Relaxed structures from a DFT study of Ir on Ta's site in Ta2O5 (C2/c)

They can include metastable forms and reference structures, such as a clean host or a free molecule. Learned potentials proposed many of the starting structures, and made any amorphous part.

A periodic cell (IrO50Ta19, charge -2), relaxed in r2SCAN:
70
Lattice="6.4114 -7.3006 0.0282 -7.7548 -2.4335 5.341 -5.068 -7.3006 -5.3974" pbc="T T T"
Ta -0.663 -13.456 -4.146
O -5.379 -6.784 -4.065
Ta -3.635 -11.02 -3.945
Ir -3.513 -6.09 -3.816
O -1.77 -14.969 -3.392
O -1.802 -10.083 -3.394
O 2.121 -11.884 -2.788
O -4.316 -9.479 -2.849
O -0.765 -12.445 -2.565
O -7.171 -10.009 -2.587
O -0.789 -7.563 -2.566
O -3.291 -11.828 -2.025
O 3.135 -9.365 -1.991
O -3.289 -6.963 -1.928
Ta -1.47 -10.986 -1.483
Ta -7.857 -8.494 -1.471
Ta -1.48 -6.064 -1.454
O -6.097 -12.635 -1.383
O 0.299 -10.225 -1.37
O -6.08 -7.792 -1.377
Ta 2.079 -10.922 -1.264
Ta -4.309 -8.517 -1.288
O 0.322 -5.376 -1.34
Ta -4.364 -13.476 -1.198
Ta 2.098 -6.055 -1.234
O -2.418 -14.245 -0.702
O -8.865 -11.83 -0.736
O -2.466 -9.393 -0.698
O 3.959 -6.949 -0.676
O -2.459 -4.511 -0.701
O -4.955 -14.857 -0.167
O -4.982 -9.996 -0.149
O 1.453 -7.585 -0.149
O -4.982 -5.12 -0.147
O 1.429 -2.714 -0.118
O -7.857 -14.326 0.096
O -1.437 -11.886 0.134
O -7.821 -9.463 0.095
O -1.433 -7.024 0.125
O -1.445 -2.156 0.128
O -10.313 -10.123 0.587
O -3.949 -12.499 0.679
O -3.957 -7.639 0.675
O 2.441 -5.215 0.674
O -3.953 -2.778 0.667
Ta -8.57 -10.954 1.201
Ta -2.114 -8.54 1.222
Ta -8.508 -6.086 1.211
Ta -2.128 -3.662 1.239
O -6.759 -11.669 1.3
O -0.336 -9.238 1.334
O -6.737 -6.807 1.322
O -0.355 -4.382 1.319
Ta -4.997 -10.977 1.415
Ta -4.974 -6.082 1.42
Ta 1.44 -8.511 1.452
O -9.466 -7.612 1.948
O -3.128 -10.071 1.985
O -3.126 -5.21 1.979
O -5.639 -9.466 2.533
O 0.775 -7.034 2.53
O -5.625 -4.604 2.557
O -2.118 -7.56 2.792
O -8.504 -5.119 2.793
O -4.617 -2.093 3.344
O -4.629 -6.962 3.351
Ta -2.791 -10.934 3.92
Ta -2.78 -6.062 3.93
O -1.02 -10.207 4.006
Ta -5.672 -3.61 4.15

A periodic cell (IrO50Ta19, atomic moments summing to 1.8 μB), relaxed in r2SCAN:
70
Lattice="6.4114 -7.3006 0.0282 -7.7548 -2.4335 5.341 -5.068 -7.3006 -5.3974" pbc="T T T"
Ta -0.692 -13.44 -4.119
Ta -3.625 -10.982 -3.988
O -5.358 -6.801 -4.049
Ir -3.545 -6.063 -3.868
O -1.778 -14.954 -3.384
O -1.801 -10.084 -3.381
O 2.095 -11.888 -2.825
O -4.302 -9.483 -2.846
O -0.78 -12.433 -2.555
O -7.18 -10.01 -2.579
O -0.794 -7.559 -2.554
O -3.301 -6.926 -2.057
O -3.301 -11.834 -2.016
O 3.128 -9.384 -1.996
Ta -1.426 -10.933 -1.462
Ta -7.85 -8.508 -1.471
O -6.079 -7.793 -1.382
Ta -1.413 -6.055 -1.425
Ta -4.278 -13.348 -1.27
O -6.07 -12.688 -1.348
Ta 2.11 -10.934 -1.255
O 0.333 -10.219 -1.346
Ta -4.307 -8.516 -1.287
O 0.349 -5.349 -1.337
Ta 2.131 -6.06 -1.234
O -2.473 -14.264 -0.688
O -8.877 -11.828 -0.719
O -2.462 -9.38 -0.714
O 3.959 -6.955 -0.662
O -2.457 -4.522 -0.703
O -4.975 -10.004 -0.167
O -4.97 -5.133 -0.168
O 1.424 -2.713 -0.151
O -4.954 -14.913 -0.095
O 1.442 -7.56 -0.125
O -7.839 -14.349 0.102
O -1.463 -11.891 0.125
O -7.848 -9.46 0.104
O -1.448 -7.031 0.124
O -1.448 -2.166 0.131
O -10.372 -10.103 0.616
O -3.974 -12.529 0.676
O -3.953 -7.638 0.651
O 2.467 -5.207 0.693
O -3.956 -2.783 0.656
Ta -8.562 -10.951 1.212
Ta -2.122 -8.546 1.245
Ta -8.511 -6.087 1.208
Ta -2.112 -3.675 1.247
O -6.768 -11.658 1.31
O -0.338 -9.233 1.333
O -6.743 -6.805 1.308
O -0.341 -4.385 1.335
Ta -4.999 -10.969 1.41
Ta 1.442 -8.537 1.437
Ta -4.971 -6.088 1.409
O -3.137 -10.08 1.98
O -9.515 -7.641 1.952
O -3.126 -5.211 1.988
O -5.638 -9.469 2.537
O -5.636 -4.603 2.534
O 0.763 -7.059 2.586
O -2.118 -7.561 2.803
O -8.52 -5.134 2.789
O -4.617 -6.959 3.349
O -4.623 -2.092 3.35
Ta -2.789 -10.942 3.927
Ta -2.789 -6.068 3.941
O -1.023 -10.21 4.005
Ta -5.669 -3.609 4.106

A periodic cell (IrO50Ta19, charge +2, atomic moments summing to 1.8 μB), relaxed in r2SCAN:
70
Lattice="6.4114 -7.3006 0.0282 -7.7548 -2.4335 5.341 -5.068 -7.3006 -5.3974" pbc="T T T"
Ta -0.748 -13.404 -4.125
Ta -3.621 -10.961 -3.991
O -5.325 -6.767 -4.023
Ir -3.565 -6.064 -3.85
O -1.777 -14.946 -3.375
O -1.79 -10.074 -3.38
O -4.294 -9.472 -2.854
O 2.11 -11.924 -2.846
O -0.754 -12.42 -2.566
O -7.195 -10.013 -2.572
O -0.807 -7.557 -2.558
O -3.306 -6.928 -2.079
O -3.277 -11.818 -2.029
O 3.127 -9.413 -2.001
Ta -1.421 -10.902 -1.454
Ta -7.858 -8.509 -1.476
O -6.088 -7.804 -1.371
Ta -1.389 -6.062 -1.406
Ta -4.26 -13.303 -1.291
O -6.068 -12.689 -1.345
O 0.354 -10.221 -1.346
Ta -4.326 -8.544 -1.269
Ta 2.14 -6.064 -1.251
O 0.36 -5.343 -1.335
Ta 2.123 -10.913 -1.19
O -2.505 -14.272 -0.687
O -8.897 -11.806 -0.704
O -2.458 -9.379 -0.714
O 3.961 -6.963 -0.665
O -2.451 -4.53 -0.709
O -4.979 -10.035 -0.181
O -4.959 -5.168 -0.206
O -4.98 -14.907 -0.063
O 1.442 -7.553 -0.125
O 1.443 -2.665 -0.138
O -7.825 -14.35 0.097
O -1.463 -11.893 0.117
O -7.917 -9.463 0.116
O -1.446 -7.038 0.136
O -1.449 -2.168 0.142
O -3.954 -7.657 0.642
O -3.966 -2.791 0.641
O -3.981 -12.551 0.671
O -10.446 -9.988 0.684
O 2.492 -5.201 0.7
Ta -8.488 -10.988 1.224
Ta -8.496 -6.075 1.194
O -6.746 -11.685 1.34
O -0.334 -9.246 1.334
Ta -2.109 -8.548 1.257
O -6.745 -6.821 1.295
O -0.325 -4.386 1.341
Ta -2.094 -3.68 1.253
Ta -4.964 -10.966 1.423
Ta 1.429 -8.517 1.436
Ta -4.961 -6.123 1.386
O -9.565 -7.663 1.939
O -3.137 -10.093 1.978
O -3.143 -5.208 1.984
O -5.642 -9.474 2.524
O -5.667 -4.602 2.479
O 0.759 -7.056 2.591
O -2.122 -7.558 2.809
O -8.531 -5.151 2.784
O -4.623 -6.95 3.339
O -4.638 -2.092 3.358
Ta -2.774 -10.946 3.936
Ta -2.788 -6.063 3.931
O -1.017 -10.216 4.018
Ta -5.659 -3.644 4.029

A periodic cell (IrO50Ta19, charge +4), relaxed in r2SCAN:
70
Lattice="6.4114 -7.3006 0.0282 -7.7548 -2.4335 5.341 -5.068 -7.3006 -5.3974" pbc="T T T"
Ta -0.826 -13.368 -4.132
Ta -3.621 -10.916 -3.982
O -5.281 -6.74 -4.002
Ir -3.587 -6.055 -3.814
O -1.769 -14.942 -3.355
O -1.767 -10.089 -3.37
O -4.268 -9.443 -2.86
O 2.115 -11.922 -2.842
O -0.713 -12.424 -2.561
O -7.176 -10.025 -2.55
O -0.855 -7.555 -2.572
O -3.314 -6.911 -2.098
O -3.25 -11.811 -2.039
O 3.137 -9.42 -2
Ta -1.398 -10.881 -1.453
Ta -7.847 -8.522 -1.482
O -6.078 -7.806 -1.366
Ta -1.361 -6.064 -1.384
Ta -4.242 -13.264 -1.301
O -6.058 -12.684 -1.347
O 0.376 -10.214 -1.336
Ta 2.155 -6.08 -1.273
O 0.375 -5.344 -1.331
Ta -4.343 -8.598 -1.214
Ta 2.139 -10.889 -1.113
O -2.537 -14.289 -0.666
O -8.892 -11.822 -0.692
O -2.441 -9.38 -0.711
O 3.965 -6.975 -0.669
O -2.443 -4.536 -0.714
O -4.972 -10.093 -0.195
O -4.944 -5.187 -0.218
O 1.455 -7.542 -0.115
O 1.46 -2.64 -0.136
O -4.984 -14.898 -0.001
O -7.737 -14.401 0.091
O -1.465 -11.902 0.114
O -7.95 -9.466 0.126
O -1.427 -7.047 0.149
O -1.439 -2.176 0.156
O -3.944 -7.677 0.633
O -3.987 -12.584 0.677
O -10.481 -9.941 0.731
O 2.529 -5.183 0.706
O -3.954 -2.79 0.658
Ta -8.458 -11.016 1.213
Ta -8.467 -6.068 1.188
O -0.32 -9.273 1.339
Ta -2.085 -8.563 1.261
O -6.734 -6.841 1.289
Ta -2.065 -3.688 1.269
O -6.734 -11.699 1.365
Ta -4.948 -6.144 1.381
O -0.301 -4.392 1.355
Ta -4.942 -10.984 1.462
Ta 1.42 -8.497 1.452
O -9.603 -7.684 1.938
O -3.134 -10.104 1.979
O -3.133 -5.215 1.991
O -5.674 -4.609 2.447
O -5.652 -9.474 2.5
O 0.757 -7.058 2.606
O -2.105 -7.567 2.811
O -8.525 -5.157 2.786
O -4.61 -6.956 3.338
O -4.626 -2.098 3.359
Ta -2.76 -6.076 3.91
Ta -2.751 -10.952 3.95
O -0.995 -10.211 4.047
Ta -5.637 -3.662 3.987

A periodic cell (IrO50Ta19, charge -4), relaxed in r2SCAN:
70
Lattice="6.4114 -7.3006 0.0282 -7.7548 -2.4335 5.341 -5.068 -7.3006 -5.3974" pbc="T T T"
Ta -0.646 -13.425 -4.156
Ir 1.838 -13.353 -4.107
Ta -3.616 -11.003 -3.937
O -5.764 -7.527 -3.879
O -1.766 -10.089 -3.412
O -1.869 -14.943 -3.335
O 2.111 -11.855 -2.868
O -4.254 -9.486 -2.822
O -7.166 -9.963 -2.617
O -0.75 -7.581 -2.552
O -0.779 -12.474 -2.526
O -3.272 -11.804 -2.027
O 3.155 -9.366 -2.018
O -3.226 -6.98 -1.795
Ta -1.421 -10.972 -1.468
Ta -7.835 -8.456 -1.492
Ta -1.521 -6.077 -1.519
O -6.081 -12.576 -1.412
O 0.34 -10.206 -1.37
Ta 2.126 -10.949 -1.31
Ta -4.277 -8.479 -1.282
O -6.073 -7.781 -1.276
O 0.336 -5.38 -1.292
Ta -4.343 -13.424 -1.198
Ta 2.088 -6.025 -1.221
O -8.835 -11.807 -0.803
O -2.419 -14.224 -0.687
O -2.443 -9.391 -0.685
O 3.97 -6.931 -0.671
O -2.463 -4.509 -0.698
O -4.963 -5.137 -0.19
O -4.979 -14.706 -0.094
O -4.958 -9.97 -0.147
O 1.464 -7.58 -0.143
O 1.439 -2.735 -0.132
O -1.463 -2.208 0.039
O -7.949 -14.233 0.072
O -1.376 -11.859 0.132
O -7.825 -9.446 0.076
O -1.388 -6.998 0.165
O -10.277 -10.195 0.55
O -3.9 -12.427 0.682
O -3.954 -7.638 0.712
O 2.443 -5.223 0.691
O -3.963 -2.769 0.663
Ta -8.597 -10.917 1.177
Ta -2.075 -8.483 1.203
Ta -8.534 -6.087 1.223
Ta -2.124 -3.64 1.211
O -6.747 -11.648 1.255
O -6.735 -6.777 1.307
O -0.345 -4.348 1.332
Ta -5.005 -10.939 1.419
O -0.333 -9.252 1.355
Ta -4.981 -6.064 1.408
Ta 1.45 -8.499 1.462
O -3.111 -5.198 1.945
O -3.125 -10.029 2
O -9.343 -7.542 2.086
O -5.654 -9.454 2.544
O -5.607 -4.596 2.543
O 0.727 -7.041 2.56
O -2.101 -7.563 2.818
O -8.446 -5.036 2.757
O -4.635 -6.951 3.331
O -4.624 -2.087 3.356
Ta -2.769 -10.89 3.883
Ta -2.759 -6.034 3.895
O -0.999 -10.176 4.057
Ta -5.634 -3.603 4.166

A periodic cell (IrO50Ta19, charge -3, atomic moments summing to 0.9 μB), relaxed in r2SCAN:
70
Lattice="6.4114 -7.3006 0.0282 -7.7548 -2.4335 5.341 -5.068 -7.3006 -5.3974" pbc="T T T"
Ta -0.655 -13.404 -4.151
Ir -4.457 -6.04 -4.128
Ta -3.613 -10.993 -3.951
O -5.691 -7.447 -3.883
O -1.77 -10.092 -3.407
O -1.848 -14.933 -3.347
O 2.084 -11.845 -2.869
O -4.258 -9.497 -2.819
O -7.167 -9.961 -2.619
O -0.769 -7.584 -2.55
O -0.759 -12.463 -2.541
O -3.266 -11.816 -2.022
O 3.147 -9.379 -2.007
O -3.265 -6.973 -1.818
Ta -1.428 -10.954 -1.454
Ta -7.841 -8.46 -1.487
Ta -1.529 -6.081 -1.517
O -6.076 -12.591 -1.414
O 0.339 -10.211 -1.355
Ta 2.121 -10.943 -1.288
Ta -4.285 -8.489 -1.273
O -6.074 -7.784 -1.293
O 0.329 -5.392 -1.291
Ta -4.326 -13.399 -1.233
Ta 2.086 -6.027 -1.223
O -8.841 -11.809 -0.796
O -2.429 -14.224 -0.688
O -2.445 -9.393 -0.684
O 3.982 -6.928 -0.661
O -2.468 -4.507 -0.696
O -4.966 -5.135 -0.187
O -4.983 -14.739 -0.143
O -4.964 -9.984 -0.143
O 1.469 -7.581 -0.143
O 1.44 -2.743 -0.147
O -7.919 -14.244 0.077
O -1.388 -11.865 0.127
O -7.836 -9.442 0.081
O -1.46 -2.195 0.058
O -1.412 -7.003 0.158
O -10.298 -10.195 0.549
O -3.919 -12.457 0.68
O -3.96 -7.644 0.712
O 2.462 -5.227 0.699
O -3.964 -2.773 0.653
Ta -8.605 -10.918 1.179
Ta -2.084 -8.485 1.215
Ta -8.539 -6.093 1.23
Ta -2.111 -3.645 1.214
O -6.76 -11.646 1.261
O -6.739 -6.782 1.307
O -0.338 -4.354 1.334
Ta -5.012 -10.95 1.421
O -0.328 -9.237 1.359
Ta -4.985 -6.071 1.411
Ta 1.458 -8.505 1.452
O -3.129 -10.037 2.002
O -3.112 -5.197 1.952
O -9.365 -7.544 2.086
O 0.738 -7.024 2.549
O -5.612 -4.594 2.538
O -5.651 -9.463 2.55
O -2.101 -7.563 2.824
O -8.448 -5.036 2.76
O -4.632 -6.949 3.336
O -4.622 -2.083 3.348
Ta -2.77 -10.893 3.888
Ta -2.765 -6.03 3.892
O -1.004 -10.165 4.082
Ta -5.637 -3.601 4.153

A periodic cell (IrO50Ta19, charge -1, atomic moments summing to 0.9 μB), relaxed in r2SCAN:
70
Lattice="6.4114 -7.3006 0.0282 -7.7548 -2.4335 5.341 -5.068 -7.3006 -5.3974" pbc="T T T"
Ta -0.669 -13.447 -4.142
O -5.368 -6.779 -4.075
Ta -3.633 -11.011 -3.958
Ir -3.508 -6.074 -3.844
O -1.771 -14.964 -3.393
O -1.803 -10.072 -3.392
O 2.119 -11.895 -2.823
O -4.315 -9.481 -2.85
O -0.764 -12.433 -2.572
O -7.179 -10.008 -2.589
O -0.789 -7.553 -2.564
O -3.294 -11.837 -2.022
O 3.127 -9.382 -1.996
O -3.285 -6.949 -1.995
Ta -1.464 -10.971 -1.477
Ta -7.856 -8.494 -1.474
O -6.093 -12.647 -1.375
O 0.311 -10.228 -1.369
O -6.078 -7.794 -1.38
Ta -1.44 -6.054 -1.435
Ta 2.086 -10.923 -1.264
Ta -4.306 -8.512 -1.295
O 0.34 -5.358 -1.342
Ta -4.347 -13.442 -1.221
Ta 2.117 -6.055 -1.237
O -2.426 -14.246 -0.704
O -8.876 -11.815 -0.726
O -2.466 -9.386 -0.707
O 3.961 -6.951 -0.676
O -2.456 -4.518 -0.708
O -4.953 -14.867 -0.158
O -4.984 -9.995 -0.162
O -4.972 -5.128 -0.17
O 1.45 -7.576 -0.148
O 1.434 -2.698 -0.121
O -7.861 -14.323 0.091
O -1.439 -11.882 0.13
O -7.846 -9.464 0.095
O -1.436 -7.028 0.124
O -1.446 -2.157 0.128
O -10.358 -10.081 0.611
O -3.957 -2.782 0.647
O -3.953 -12.5 0.674
O -3.954 -7.635 0.659
O 2.45 -5.21 0.675
Ta -8.549 -10.957 1.209
Ta -2.115 -8.543 1.231
Ta -8.509 -6.083 1.203
Ta -2.124 -3.663 1.239
O -6.759 -11.664 1.311
O -0.335 -9.233 1.332
O -6.738 -6.804 1.31
O -0.351 -4.381 1.317
Ta -4.986 -10.964 1.404
Ta 1.443 -8.514 1.442
Ta -4.972 -6.088 1.407
O -9.478 -7.62 1.948
O -3.134 -10.075 1.98
O -3.134 -5.204 1.978
O -5.634 -9.464 2.53
O 0.773 -7.038 2.54
O -5.638 -4.602 2.541
O -2.122 -7.554 2.791
O -8.512 -5.125 2.787
O -4.626 -6.954 3.341
O -4.623 -2.091 3.344
Ta -2.788 -10.939 3.92
Ta -2.79 -6.056 3.929
O -1.024 -10.209 3.999
Ta -5.673 -3.613 4.119

A periodic cell (IrO50Ta19, charge +1, atomic moments summing to 2.7 μB), relaxed in r2SCAN:
70
Lattice="6.4114 -7.3006 0.0282 -7.7548 -2.4335 5.341 -5.068 -7.3006 -5.3974" pbc="T T T"
Ta -0.723 -13.418 -4.124
Ta -3.626 -10.973 -3.984
O -5.321 -6.762 -4.04
Ir -3.552 -6.065 -3.868
O -1.771 -14.948 -3.383
O -1.795 -10.079 -3.375
O 2.117 -11.897 -2.839
O -4.299 -9.482 -2.845
O -0.762 -12.426 -2.564
O -7.183 -10.013 -2.577
O -0.792 -7.556 -2.556
O -3.298 -6.933 -2.055
O -3.29 -11.835 -2.021
O 3.129 -9.394 -1.995
Ta -1.426 -10.917 -1.455
Ta -7.851 -8.509 -1.475
O -6.074 -12.68 -1.352
O -6.081 -7.796 -1.379
Ta -1.407 -6.067 -1.41
Ta -4.279 -13.34 -1.279
O 0.343 -10.224 -1.344
Ta -4.311 -8.524 -1.278
O 0.35 -5.347 -1.338
Ta 2.12 -10.933 -1.236
Ta 2.132 -6.061 -1.243
O -2.49 -14.274 -0.688
O -8.889 -11.814 -0.71
O -2.457 -9.383 -0.709
O 3.963 -6.957 -0.662
O -2.454 -4.527 -0.709
O -4.975 -10.017 -0.169
O -4.969 -5.145 -0.175
O -4.991 -14.907 -0.108
O 1.442 -7.556 -0.127
O 1.438 -2.68 -0.134
O -7.834 -14.345 0.102
O -1.461 -11.9 0.12
O -7.882 -9.462 0.108
O -1.444 -7.038 0.136
O -1.444 -2.165 0.139
O -3.958 -2.786 0.644
O -3.977 -12.54 0.673
O -10.409 -10.032 0.651
O -3.952 -7.646 0.651
O 2.484 -5.205 0.699
Ta -8.528 -10.967 1.219
Ta -8.507 -6.083 1.198
Ta -2.105 -3.677 1.249
O -6.762 -11.669 1.327
O -0.336 -9.242 1.333
Ta -2.118 -8.548 1.258
O -6.749 -6.817 1.302
O -0.334 -4.387 1.334
Ta -4.981 -10.97 1.417
Ta 1.436 -8.532 1.432
Ta -4.97 -6.106 1.401
O -9.556 -7.669 1.936
O -3.135 -10.09 1.981
O -3.135 -5.209 1.988
O -5.637 -9.471 2.531
O -5.654 -4.599 2.512
O 0.764 -7.058 2.58
O -2.122 -7.56 2.81
O -8.531 -5.149 2.786
O -4.622 -6.951 3.348
O -4.624 -2.093 3.343
Ta -2.786 -10.946 3.933
Ta -2.789 -6.061 3.936
O -1.021 -10.215 4.012
Ta -5.66 -3.62 4.068

A periodic cell (IrO50Ta19, charge +3, atomic moments summing to 0.9 μB), relaxed in r2SCAN:
70
Lattice="6.4114 -7.3006 0.0282 -7.7548 -2.4335 5.341 -5.068 -7.3006 -5.3974" pbc="T T T"
Ta -0.784 -13.389 -4.137
Ta -3.621 -10.946 -3.99
O -5.323 -6.735 -4.011
Ir -3.583 -6.052 -3.836
O -1.779 -14.944 -3.366
O -1.781 -10.081 -3.379
O -4.287 -9.465 -2.857
O 2.123 -11.93 -2.846
O -0.732 -12.42 -2.571
O -7.192 -10.018 -2.562
O -0.833 -7.557 -2.575
O -3.307 -6.921 -2.08
O -3.263 -11.817 -2.036
O 3.129 -9.417 -2.001
Ta -1.417 -10.892 -1.457
Ta -7.862 -8.508 -1.479
O -6.069 -12.68 -1.351
O 0.363 -10.219 -1.351
O -6.091 -7.81 -1.361
Ta -1.384 -6.066 -1.399
Ta -4.259 -13.285 -1.293
Ta -4.336 -8.563 -1.255
Ta 2.141 -6.068 -1.266
O 0.362 -5.345 -1.341
Ta 2.129 -10.888 -1.139
O -2.523 -14.277 -0.683
O -8.902 -11.802 -0.703
O -2.452 -9.38 -0.716
O 3.961 -6.968 -0.671
O -2.452 -4.532 -0.716
O -4.975 -10.056 -0.188
O -4.956 -5.179 -0.22
O -5.022 -14.902 -0.054
O 1.443 -7.548 -0.125
O 1.454 -2.635 -0.126
O -7.814 -14.35 0.094
O -1.461 -11.894 0.114
O -7.954 -9.464 0.122
O -1.439 -7.043 0.141
O -1.45 -2.172 0.148
O -3.95 -7.67 0.638
O -3.967 -2.789 0.648
O -3.985 -12.565 0.671
O -10.474 -9.934 0.732
O 2.499 -5.196 0.698
Ta -8.461 -11.014 1.214
Ta -8.482 -6.068 1.183
O -0.33 -9.259 1.335
Ta -2.1 -8.553 1.258
O -6.744 -6.833 1.286
O -0.317 -4.388 1.342
Ta -2.081 -3.682 1.263
O -6.734 -11.698 1.351
Ta -4.945 -10.969 1.433
Ta 1.418 -8.497 1.444
Ta -4.955 -6.14 1.371
O -9.589 -7.674 1.937
O -3.133 -10.1 1.977
O -3.148 -5.208 1.98
O -5.647 -9.476 2.511
O -5.684 -4.608 2.45
O 0.751 -7.052 2.595
O -2.118 -7.561 2.809
O -8.534 -5.157 2.782
O -4.625 -6.949 3.332
O -4.64 -2.094 3.356
Ta -2.764 -10.949 3.941
Ta -2.782 -6.068 3.918
O -1.006 -10.219 4.032
Ta -5.647 -3.66 3.988

A periodic cell (IrO120Ta47, charge -2), relaxed in r2SCAN:
168
Lattice="-12.8228 0 -0.0563 -3.7247 7.3006 -10.7666 -3.7247 -7.3006 -10.7666" pbc="T T T"
O -17.764 -0.413 -20.936
O -7.771 0.511 -20.195
O -10.579 -0.367 -19.535
O -13.102 0.257 -18.985
O -15.996 -0.281 -18.734
O -12.085 -2.099 -18.175
O -18.498 0.329 -18.111
Ta -10.255 -1.191 -17.609
Ta -16.683 1.227 -17.633
O -8.477 -0.495 -17.503
O -14.89 1.918 -17.506
Ta -6.709 -1.211 -17.418
Ta -13.119 1.224 -17.408
O -17.674 -2.099 -16.884
O -17.666 2.782 -16.874
O -11.259 0.34 -16.848
O -7.359 -2.715 -16.292
O -13.756 -0.285 -16.286
O -7.362 2.166 -16.279
O -10.249 -2.174 -16.039
O -16.654 0.267 -16.047
O -10.244 2.691 -16.017
O -12.754 -2.802 -15.497
O -6.354 -0.359 -15.457
O -12.758 2.09 -15.476
Ta -10.905 -3.675 -14.918
O -15.559 -1.958 -14.851
Ta -17.328 -1.236 -14.947
Ta -10.924 1.197 -14.903
Ta -17.334 3.628 -14.941
O -9.13 -4.388 -14.828
O -9.143 0.488 -14.814
O -15.555 2.927 -14.831
Ta -7.357 -3.678 -14.719
Ta -13.778 -1.279 -14.713
Ta -7.367 1.191 -14.727
Ta -13.785 3.652 -14.725
O -5.525 -2.783 -14.151
O -11.936 -0.352 -14.175
O -11.916 4.505 -14.167
O -5.521 2.079 -14.14
O -14.429 -4.608 -13.66
O -8.035 -2.174 -13.609
O -14.453 0.255 -13.628
O -8.029 2.696 -13.598
O -14.412 5.131 -13.603
O -17.327 -5.135 -13.376
O -17.335 -0.277 -13.37
O -17.332 4.589 -13.364
O -10.896 -2.717 -13.349
O -10.914 2.153 -13.328
O -7.015 -4.526 -12.788
O -13.41 -2.1 -12.81
O -7.023 0.339 -12.771
O -13.422 2.765 -12.796
O -7.015 5.208 -12.773
Ta -11.576 -6.068 -12.225
Ta -5.166 -3.623 -12.195
O -16.234 -2.909 -12.168
Ta -11.633 -1.235 -12.235
O -9.831 -0.511 -12.151
Ta -5.181 1.223 -12.199
O -16.226 1.928 -12.157
Ta -11.585 3.665 -12.218
Ta -5.172 6.095 -12.198
O -9.796 -5.361 -12.148
Ta -14.446 1.224 -12.065
O -9.805 4.368 -12.129
Ta -8.024 -6.06 -12.022
Ta -14.505 -3.764 -11.982
Ta -8.064 -1.203 -12.04
Ta -8.031 3.665 -12.033
Ta -14.454 6.145 -12.02
O -12.555 -4.522 -11.484
O -6.196 -2.086 -11.459
O -12.607 0.342 -11.482
O -6.19 2.773 -11.458
O -12.592 5.194 -11.491
O -15.098 -5.147 -10.963
O -15.125 4.577 -10.965
O -8.704 -2.702 -10.918
O -15.111 -0.273 -10.943
O -8.701 2.155 -10.922
O -8.695 7.028 -10.923
O -11.546 -7.035 -10.662
O -5.18 -4.592 -10.635
O -11.573 -2.157 -10.646
O -5.177 0.262 -10.628
O -11.581 2.694 -10.649
O -5.174 5.127 -10.628
O -7.697 -5.208 -10.114
O -14.085 -2.781 -10.113
O -7.689 -0.353 -10.095
O -14.096 2.079 -10.118
O -7.685 4.514 -10.091
Ta -12.284 6.08 -9.552
Ta -5.739 -6.153 -9.528
Ta -12.236 -3.673 -9.54
Ta -5.845 -1.251 -9.52
Ta -12.254 1.19 -9.543
Ta -5.846 3.628 -9.509
O -10.477 5.364 -9.459
O -10.463 -4.381 -9.44
Ta -8.683 -3.697 -9.356
O -4.066 -1.946 -9.42
Ta -15.106 -1.255 -9.38
O -10.478 0.483 -9.446
Ta -8.703 1.188 -9.352
O -4.07 2.918 -9.42
Ta -15.114 3.628 -9.393
Ta -8.713 6.07 -9.349
Ir -14.997 -6.106 -9.237
O -13.195 -5.198 -8.8
O -6.859 -2.786 -8.777
O -13.27 -0.35 -8.802
O -6.861 2.078 -8.78
O -13.275 4.501 -8.801
O -2.949 -4.595 -8.186
O -9.364 -2.171 -8.234
O -2.958 0.263 -8.213
O -9.372 2.697 -8.246
O -2.965 5.127 -8.221
O -12.238 -2.696 -7.964
O -5.847 -0.274 -7.955
O -12.259 2.153 -7.971
O -5.848 -5.143 -7.944
O -5.843 4.582 -7.938
O -8.375 -4.536 -7.403
O -14.756 -2.073 -7.437
O -8.352 0.341 -7.412
O -14.771 2.772 -7.436
Ta -12.915 -1.21 -6.856
Ta -12.932 3.666 -6.863
Ta -6.5 -3.677 -6.845
O -11.141 -0.497 -6.756
Ta -6.513 1.225 -6.831
O -11.153 4.365 -6.766
Ta -2.966 -3.637 -6.663
O -4.751 -2.924 -6.736
Ta -9.361 -1.216 -6.665
O -4.735 1.93 -6.74
Ta -9.378 3.655 -6.669
Ta -2.956 1.224 -6.644
O -7.535 -2.104 -6.091
O -13.942 0.343 -6.117
O -7.528 2.77 -6.102
O -10.037 2.145 -5.574
O -10.053 -2.705 -5.543
O -3.631 -0.275 -5.527
O -12.927 -2.165 -5.278
O -6.507 0.258 -5.267
O -12.931 2.694 -5.294
O -2.615 -2.78 -4.682
O -9.018 -0.351 -4.721
O -2.617 2.079 -4.697
Ta -7.197 -1.247 -4.151
Ta -13.595 1.192 -4.172
O -11.822 0.483 -4.084
O -5.41 -1.946 -4.05
Ta -3.64 -1.239 -3.954
Ta -10.052 1.214 -3.974
O -1.789 -0.352 -3.375
O -8.19 2.079 -3.419
O -4.29 0.261 -2.83
O -7.181 -0.277 -2.584
O -9.687 0.347 -2.046
O -12.502 -0.488 -1.416
O -2.457 0.338 -0.692
